Relaxed structures from a DFT study of N at the Σ5 (001) twist grain boundary in fcc Ir

They can include metastable forms and reference structures, such as a clean host or a free molecule. Learned potentials proposed many of the starting structures, and made any amorphous part.

A periodic cell (139 Ir and 1 N atoms), relaxed in r2SCAN with the first 20 atoms held:
140
Lattice="6.0794 6.0794 0 -6.0794 6.0794 0 -1.2228 -2.4329 27.4378" pbc="T T T"
Ir -0.001 0.001 0.864
Ir -0.001 6.08 0.864
Ir -1.23 2.445 1.172
Ir 1.23 3.635 1.172
Ir -2.444 4.85 1.172
Ir 3.635 4.849 1.172
Ir -3.634 7.31 1.171
Ir 2.445 7.31 1.171
Ir -1.23 8.524 1.172
Ir 1.23 9.714 1.172
Ir -1.815 -0.624 26.271
Ir -0.621 1.839 26.271
Ir -3.026 3.052 26.274
Ir 3.053 3.052 26.274
Ir -5.492 4.243 26.271
Ir 0.587 4.243 26.271
Ir -1.815 5.455 26.271
Ir -0.621 7.919 26.271
Ir -4.259 6.686 26.572
Ir 1.82 6.686 26.572
Ir 0.619 1.804 3.004
Ir -3.03 3.032 3.043
Ir 3.052 3.033 3.044
Ir -0.594 4.26 3.006
Ir -4.255 5.465 3.004
Ir 1.828 5.464 3.004
Ir -1.799 6.679 3.005
Ir 4.283 6.678 3.005
Ir 0.618 7.881 3.004
Ir -0.593 10.338 3.007
Ir 0.026 -0.017 4.948
Ir -1.179 2.418 4.944
Ir 1.23 3.631 4.947
Ir -2.41 4.859 4.946
Ir 3.672 4.859 4.947
Ir 0.025 6.064 4.944
Ir -3.621 7.27 4.945
Ir 2.461 7.268 4.944
Ir -1.181 8.497 4.949
Ir 1.228 9.706 4.946
Ir 0.659 1.8 6.87
Ir -3.002 3.015 6.871
Ir 3.081 3.027 6.882
Ir -0.584 4.231 6.866
Ir -4.221 5.432 6.867
Ir 1.859 5.436 6.868
Ir -1.796 6.674 6.867
Ir 4.297 6.679 6.871
Ir 0.66 7.871 6.873
Ir -0.576 10.312 6.874
Ir 0.052 -0.025 8.794
Ir -1.158 2.405 8.809
Ir 1.246 3.62 8.797
Ir -2.378 4.835 8.79
Ir 3.694 4.849 8.797
Ir 0.051 6.044 8.795
Ir -3.605 7.245 8.795
Ir 2.482 7.258 8.8
Ir -1.155 8.465 8.78
Ir 1.265 9.69 8.804
Ir -1.751 0.58 10.741
Ir 0.66 1.798 10.74
Ir -2.942 2.98 10.738
Ir 3.098 2.999 10.672
Ir -4.202 5.428 10.728
Ir 1.872 5.45 10.731
Ir -1.761 6.641 10.726
Ir 0.669 7.848 10.741
Ir -0.552 10.299 10.701
Ir -0.558 4.214 10.755
Ir 3.67 4.783 12.543
Ir -1.177 8.496 12.542
Ir -4.784 3.581 12.556
Ir 1.314 3.616 12.557
Ir -2.384 4.807 12.562
Ir -3.546 7.287 12.576
Ir 2.541 7.265 12.599
Ir 0.11 -0.155 12.688
Ir 0.04 6.066 12.823
Ir -1.099 2.491 12.912
N -0.409 1.067 14.114
Ir 2.974 3.073 14.633
Ir -3.095 3.06 14.68
Ir 0.49 4.285 14.841
Ir 4.347 5.734 14.815
Ir -5.524 4.288 14.894
Ir -1.902 5.534 14.889
Ir 1.744 6.717 14.901
Ir -4.497 6.783 14.883
Ir -0.656 7.924 14.908
Ir -2.474 1.28 16.719
Ir 1.145 2.485 16.731
Ir -1.277 3.665 16.689
Ir -3.718 4.896 16.719
Ir 2.388 4.888 16.666
Ir -0.061 6.103 16.744
Ir -2.534 7.344 16.683
Ir 1.184 8.551 16.719
Ir -1.298 9.776 16.693
Ir -0.07 0.031 16.823
Ir -0.659 1.877 18.634
Ir -3.091 3.08 18.645
Ir 2.987 3.078 18.635
Ir 0.56 4.287 18.644
Ir -1.888 5.505 18.642
Ir -0.666 7.946 18.638
Ir -1.902 -0.577 18.651
Ir -5.522 4.275 18.652
Ir -4.291 6.723 18.664
Ir 1.777 6.711 18.652
Ir -0.044 0.018 20.578
Ir -2.47 1.254 20.57
Ir 1.171 2.449 20.575
Ir -4.915 2.462 20.566
Ir -1.249 3.685 20.561
Ir -3.687 4.891 20.58
Ir 2.392 4.89 20.582
Ir -0.025 6.111 20.566
Ir -2.461 7.316 20.57
Ir -1.274 9.749 20.558
Ir -1.853 -0.582 22.497
Ir -0.642 1.833 22.494
Ir -3.08 3.062 22.488
Ir 2.998 3.06 22.495
Ir -5.49 4.27 22.496
Ir 0.589 4.271 22.499
Ir -1.848 5.501 22.497
Ir -4.282 6.704 22.501
Ir 1.797 6.704 22.506
Ir -0.637 7.913 22.495
Ir -0.009 0.009 24.436
Ir -2.461 1.227 24.439
Ir -4.877 2.432 24.436
Ir 1.202 2.43 24.435
Ir -1.233 3.655 24.394
Ir -3.664 4.884 24.443
Ir 2.416 4.883 24.444
Ir -0.006 6.091 24.439
Ir -2.461 7.303 24.441
Ir -1.233 9.732 24.396

A slab (140 Ir and 1 N atoms), relaxed in r2SCAN with the first 20 atoms held:
141
Lattice="6.0794 6.0794 0 -6.0794 6.0794 0 0 0 38.07" pbc="T T F"
Ir -0.622 1.843 17.868
Ir -3.026 3.053 17.868
Ir 3.053 3.053 17.868
Ir 0.588 4.247 17.868
Ir -1.816 5.457 17.868
Ir 4.263 5.458 17.868
Ir -0.622 7.922 17.868
Ir 0.588 10.327 17.868
Ir -4.258 6.689 18.172
Ir 1.821 6.69 18.172
Ir -1.219 3.65 19.899
Ir -1.219 9.73 19.899
Ir 0.013 1.208 20.204
Ir 2.418 2.418 20.204
Ir -4.856 4.882 20.204
Ir 1.223 4.883 20.204
Ir -2.451 6.092 20.204
Ir 3.628 6.093 20.204
Ir 0.013 7.287 20.204
Ir 2.418 8.497 20.204
Ir -0.61 1.826 6.495
Ir -3.042 3.043 6.495
Ir 3.037 3.043 6.495
Ir 0.606 4.257 6.495
Ir -1.827 5.473 6.495
Ir 4.253 5.473 6.495
Ir -4.258 6.69 6.493
Ir 1.821 6.69 6.493
Ir -0.61 7.906 6.495
Ir 0.605 10.336 6.495
Ir -0.002 0.004 8.309
Ir 1.215 2.434 8.31
Ir -1.218 3.65 8.308
Ir -3.652 4.866 8.31
Ir 2.427 4.866 8.31
Ir -0.002 6.084 8.309
Ir -2.435 7.296 8.309
Ir 3.645 7.296 8.31
Ir 1.215 8.513 8.31
Ir -1.218 9.729 8.308
Ir -0.611 1.826 10.249
Ir -3.042 3.041 10.249
Ir 3.037 3.041 10.249
Ir 0.605 4.258 10.249
Ir -1.827 5.474 10.249
Ir 4.253 5.474 10.249
Ir -0.611 7.905 10.249
Ir 0.605 10.338 10.249
Ir -4.258 6.69 10.255
Ir 1.821 6.69 10.255
Ir 1.206 2.433 12.179
Ir -1.219 3.65 12.172
Ir -3.644 4.867 12.179
Ir 2.436 4.867 12.179
Ir -0.001 6.075 12.179
Ir -2.436 7.305 12.179
Ir 3.643 7.305 12.179
Ir 1.206 8.512 12.179
Ir -1.219 9.729 12.172
Ir -0.001 12.154 12.179
Ir -0.613 1.816 14.096
Ir 3.026 3.045 14.095
Ir 0.616 4.255 14.095
Ir -1.825 5.484 14.096
Ir 4.255 5.483 14.096
Ir -4.259 6.69 14.1
Ir 1.821 6.69 14.1
Ir -0.613 7.896 14.096
Ir 3.026 9.125 14.095
Ir 0.616 10.334 14.095
Ir 1.214 2.424 16.035
Ir -1.219 3.65 15.995
Ir -3.652 4.876 16.035
Ir 2.427 4.876 16.035
Ir -6.072 6.083 16.036
Ir 0.008 6.083 16.036
Ir -2.446 7.296 16.036
Ir 3.634 7.297 16.035
Ir 1.214 8.503 16.035
Ir -1.219 9.729 15.995
Ir -1.825 1.839 22.037
Ir 0.594 3.043 22.035
Ir -3.033 4.258 22.035
Ir 3.046 4.258 22.036
Ir -0.612 5.462 22.035
Ir -1.826 7.917 22.038
Ir 0.594 9.123 22.037
Ir -0.613 11.542 22.034
Ir -4.259 6.689 22.077
Ir 1.82 6.689 22.076
Ir -0.013 1.219 23.973
Ir 2.425 2.447 23.975
Ir -1.221 3.651 23.969
Ir 1.215 4.856 23.981
Ir -2.426 6.085 23.976
Ir 3.658 6.084 23.974
Ir -0.014 7.294 23.976
Ir 2.425 8.522 23.972
Ir -1.218 9.73 23.971
Ir 1.215 10.936 23.98
Ir 0.603 3.033 25.892
Ir -3.04 4.266 25.893
Ir 3.037 4.268 25.888
Ir -0.603 5.471 25.889
Ir 5.474 5.473 25.894
Ir -4.261 6.689 25.898
Ir 1.821 6.693 25.901
Ir -1.835 7.907 25.889
Ir 4.244 7.908 25.893
Ir 0.606 9.115 25.889
Ir -0.002 1.229 27.825
Ir 2.427 2.438 27.821
Ir -1.229 3.652 27.818
Ir -4.868 4.867 27.829
Ir 1.212 4.866 27.829
Ir -2.437 6.078 27.822
Ir 3.654 6.081 27.825
Ir -0.001 7.296 27.822
Ir 2.427 8.504 27.825
Ir -1.217 9.733 27.815
Ir 3.034 4.271 29.747
Ir -0.61 5.461 29.748
Ir -4.272 6.687 29.749
Ir -1.825 7.906 29.673
Ir 0.617 9.128 29.747
Ir -1.826 1.827 29.76
Ir 0.617 3.039 29.775
Ir -3.038 4.27 29.775
Ir 5.461 5.462 29.774
Ir 1.807 6.696 29.777
Ir -0.004 1.219 31.576
Ir -1.22 3.649 31.578
Ir -4.867 4.867 31.574
Ir 1.213 4.867 31.574
Ir -2.433 6.099 31.635
Ir 3.643 6.083 31.576
Ir -0.024 7.299 31.635
Ir -3.631 8.509 31.635
Ir 2.428 8.514 31.576
Ir -1.221 9.712 31.64
N -1.828 7.913 32.486

A slab (140 Ir and 1 N atoms), relaxed in r2SCAN with the first 20 atoms held:
141
Lattice="6.0794 6.0794 0 -6.0794 6.0794 0 0 0 38.07" pbc="T T F"
Ir -0.622 1.843 17.868
Ir -3.026 3.053 17.868
Ir 3.053 3.053 17.868
Ir 0.588 4.247 17.868
Ir -1.816 5.457 17.868
Ir 4.263 5.458 17.868
Ir -0.622 7.922 17.868
Ir 0.588 10.327 17.868
Ir -4.258 6.689 18.172
Ir 1.821 6.69 18.172
Ir -1.219 3.65 19.899
Ir -1.219 9.73 19.899
Ir 0.013 1.208 20.204
Ir 2.418 2.418 20.204
Ir -4.856 4.882 20.204
Ir 1.223 4.883 20.204
Ir -2.451 6.092 20.204
Ir 3.628 6.093 20.204
Ir 0.013 7.287 20.204
Ir 2.418 8.497 20.204
N -1.829 8.509 5.242
Ir 2.94 3.082 6.336
Ir -0.516 7.86 6.335
Ir -0.615 1.826 6.512
Ir 0.592 4.247 6.502
Ir -1.854 5.429 6.503
Ir 4.277 5.514 6.503
Ir -4.285 6.656 6.507
Ir 1.831 6.694 6.5
Ir 3.038 9.119 6.512
Ir 0.629 10.364 6.509
Ir -0.008 0.01 8.336
Ir 1.232 2.441 8.313
Ir -1.215 3.65 8.33
Ir 2.43 4.848 8.3
Ir -3.65 4.856 8.337
Ir -0.008 6.095 8.299
Ir -2.435 7.289 8.306
Ir 3.637 7.291 8.332
Ir 1.195 8.501 8.313
Ir -1.221 9.731 8.303
Ir 3.037 3.039 10.244
Ir -1.826 5.48 10.244
Ir 4.249 5.464 10.244
Ir -0.613 7.903 10.243
Ir 0.601 10.329 10.245
Ir -0.619 1.823 10.259
Ir -3.037 3.039 10.259
Ir 0.608 4.251 10.255
Ir -4.258 6.694 10.25
Ir 1.815 6.692 10.261
Ir 1.205 2.436 12.182
Ir -1.225 3.656 12.171
Ir -3.651 4.865 12.18
Ir 2.435 4.866 12.182
Ir -0.002 6.072 12.182
Ir -2.436 7.304 12.181
Ir 3.647 7.296 12.178
Ir 1.204 8.505 12.181
Ir -1.221 9.727 12.173
Ir 0.004 12.152 12.179
Ir -0.614 1.815 14.097
Ir 3.024 3.045 14.096
Ir 0.612 4.255 14.096
Ir -1.828 5.484 14.099
Ir 4.257 5.481 14.099
Ir -4.261 6.69 14.1
Ir 1.824 6.688 14.101
Ir -0.613 7.894 14.097
Ir 3.025 9.124 14.096
Ir 0.617 10.332 14.094
Ir 1.214 2.424 16.035
Ir -1.22 3.649 15.995
Ir -3.653 4.876 16.038
Ir 2.427 4.877 16.037
Ir -6.07 6.082 16.039
Ir 0.007 6.082 16.038
Ir -2.448 7.297 16.036
Ir 3.634 7.297 16.035
Ir 1.214 8.501 16.036
Ir -1.218 9.728 15.995
Ir -1.825 1.839 22.036
Ir 0.595 3.042 22.036
Ir -3.033 4.258 22.036
Ir 3.046 4.258 22.036
Ir -0.613 5.462 22.036
Ir -1.826 7.918 22.036
Ir 0.595 9.122 22.036
Ir -0.613 11.541 22.036
Ir -4.259 6.69 22.076
Ir 1.821 6.69 22.077
Ir -0.014 1.216 23.976
Ir 2.426 2.445 23.975
Ir -1.219 3.65 23.971
Ir 1.215 4.856 23.975
Ir -2.424 6.085 23.976
Ir 3.655 6.085 23.976
Ir -0.014 7.295 23.976
Ir 2.426 8.524 23.975
Ir -1.219 9.73 23.971
Ir 1.215 10.935 23.975
Ir 0.604 3.035 25.89
Ir -3.042 4.266 25.89
Ir 3.038 4.266 25.89
Ir -0.604 5.473 25.891
Ir -4.259 6.69 25.899
Ir 1.821 6.69 25.899
Ir -1.834 7.907 25.891
Ir 4.245 7.907 25.891
Ir 0.604 9.115 25.89
Ir -0.604 11.552 25.891
Ir -0.004 1.219 27.821
Ir 2.429 2.435 27.82
Ir -1.219 3.65 27.814
Ir 1.212 4.866 27.82
Ir -2.435 6.082 27.821
Ir 3.645 6.082 27.821
Ir -0.004 7.298 27.821
Ir 2.429 8.514 27.82
Ir -1.219 9.73 27.814
Ir 1.212 10.945 27.82
Ir -1.825 1.827 29.759
Ir 0.604 3.044 29.759
Ir -3.042 4.256 29.759
Ir 3.037 4.256 29.759
Ir -0.613 5.474 29.759
Ir 5.466 5.474 29.759
Ir -4.259 6.69 29.761
Ir 1.821 6.69 29.761
Ir -1.825 7.906 29.759
Ir 0.604 9.124 29.759
Ir -0.002 1.218 31.575
Ir 2.428 2.434 31.575
Ir -1.219 3.65 31.577
Ir -4.866 4.866 31.575
Ir 1.213 4.866 31.575
Ir -2.436 6.083 31.575
Ir 3.644 6.083 31.575
Ir -0.002 7.298 31.575
Ir 2.428 8.514 31.575
Ir -1.219 9.73 31.577

A slab (139 Ir and 1 N atoms), relaxed in r2SCAN with the first 20 atoms held:
140
Lattice="6.0794 6.0794 0 -6.0794 6.0794 0 0 0 38.07" pbc="T T F"
Ir -0.622 1.843 17.868
Ir -3.026 3.053 17.868
Ir 3.053 3.053 17.868
Ir 0.588 4.247 17.868
Ir -1.816 5.457 17.868
Ir 4.263 5.458 17.868
Ir -0.622 7.922 17.868
Ir 0.588 10.327 17.868
Ir -4.258 6.689 18.172
Ir 1.821 6.69 18.172
Ir -1.219 3.65 19.899
Ir -1.219 9.73 19.899
Ir 0.013 1.208 20.204
Ir 2.418 2.418 20.204
Ir -4.856 4.882 20.204
Ir 1.223 4.883 20.204
Ir -2.451 6.092 20.204
Ir 3.628 6.093 20.204
Ir 0.013 7.287 20.204
Ir 2.418 8.497 20.204
Ir -0.611 1.827 6.495
Ir -3.043 3.044 6.495
Ir 3.037 3.044 6.495
Ir 0.605 4.257 6.495
Ir -1.827 5.474 6.495
Ir 4.252 5.474 6.495
Ir -4.259 6.69 6.493
Ir 1.821 6.69 6.493
Ir -0.611 7.907 6.495
Ir 0.605 10.337 6.495
Ir -0.003 0.005 8.31
Ir 1.215 2.434 8.31
Ir -1.219 3.65 8.308
Ir -3.653 4.867 8.31
Ir 2.427 4.867 8.311
Ir -0.003 6.084 8.31
Ir -2.435 7.296 8.31
Ir 3.644 7.296 8.31
Ir 1.215 8.514 8.31
Ir -1.219 9.73 8.308
Ir -0.611 1.826 10.249
Ir -3.043 3.042 10.249
Ir 3.037 3.042 10.249
Ir 0.605 4.259 10.249
Ir -1.827 5.475 10.249
Ir 4.253 5.475 10.249
Ir -0.611 7.905 10.249
Ir 0.605 10.338 10.249
Ir -4.259 6.69 10.255
Ir 1.821 6.69 10.255
Ir 1.206 2.433 12.179
Ir -1.219 3.65 12.172
Ir -3.644 4.867 12.179
Ir 2.435 4.867 12.179
Ir -0.002 6.075 12.18
Ir -2.437 7.305 12.179
Ir 3.643 7.305 12.179
Ir 1.206 8.513 12.179
Ir -1.219 9.73 12.172
Ir -0.002 12.154 12.179
Ir -0.613 1.817 14.096
Ir 3.025 3.046 14.096
Ir 0.616 4.255 14.095
Ir -1.825 5.484 14.096
Ir 4.254 5.484 14.096
Ir -4.259 6.69 14.1
Ir 1.821 6.69 14.1
Ir -0.613 7.896 14.096
Ir 3.025 9.125 14.096
Ir 0.615 10.335 14.096
Ir 1.214 2.424 16.035
Ir -1.219 3.65 15.995
Ir -3.652 4.877 16.035
Ir 2.428 4.877 16.035
Ir -6.072 6.084 16.036
Ir 0.008 6.083 16.036
Ir -2.446 7.297 16.036
Ir 3.633 7.297 16.036
Ir 1.214 8.504 16.035
Ir -1.219 9.73 15.995
Ir -1.824 1.838 22.036
Ir 0.593 3.043 22.029
Ir -3.033 4.259 22.04
Ir 3.044 4.258 22.037
Ir -0.613 5.465 22.037
Ir -1.826 7.919 22.035
Ir 0.595 9.121 22.033
Ir -0.615 11.54 22.034
Ir -4.26 6.689 22.076
Ir 1.822 6.692 22.077
Ir -0.014 1.212 23.977
Ir 2.426 2.444 23.971
Ir -1.216 3.648 23.97
Ir 1.214 4.855 23.973
Ir -2.422 6.086 23.974
Ir 3.651 6.085 23.975
Ir -0.013 7.298 23.983
Ir 2.427 8.524 23.974
Ir -1.221 9.732 23.969
Ir 1.214 10.935 23.974
Ir -1.819 1.824 25.892
Ir 0.608 3.037 25.888
Ir -3.04 4.267 25.885
Ir 3.03 4.269 25.901
Ir -0.601 5.478 25.89
Ir -4.265 6.69 25.897
Ir 1.829 6.701 25.909
Ir -1.842 7.905 25.896
Ir 0.602 9.115 25.889
Ir -0.609 11.539 25.894
Ir -0.003 1.22 27.825
Ir -1.215 3.649 27.815
Ir 1.21 4.843 27.811
Ir -4.869 4.868 27.821
Ir -2.434 6.092 27.836
Ir 3.634 6.084 27.829
Ir -0.011 7.301 27.828
Ir -3.64 8.507 27.821
Ir 2.427 8.513 27.809
Ir -1.215 9.741 27.819
Ir -1.813 1.814 29.735
Ir -3.036 4.274 29.663
Ir 3.037 4.254 29.741
Ir 1.818 6.688 29.723
Ir 0.595 9.119 29.728
Ir 0.57 3.052 29.767
Ir -0.651 5.487 29.768
Ir -4.23 6.69 29.779
Ir -1.841 7.867 29.792
Ir -0.577 11.541 29.778
Ir 2.413 2.484 31.549
Ir 1.173 4.888 31.549
Ir 3.645 6.08 31.549
Ir 0.041 7.299 31.546
Ir 0.033 1.204 31.564
Ir -1.325 3.745 31.636
Ir -4.727 4.902 31.646
Ir 2.41 8.47 31.645
Ir -1.222 9.701 31.557
N -3.105 4.096 32.398
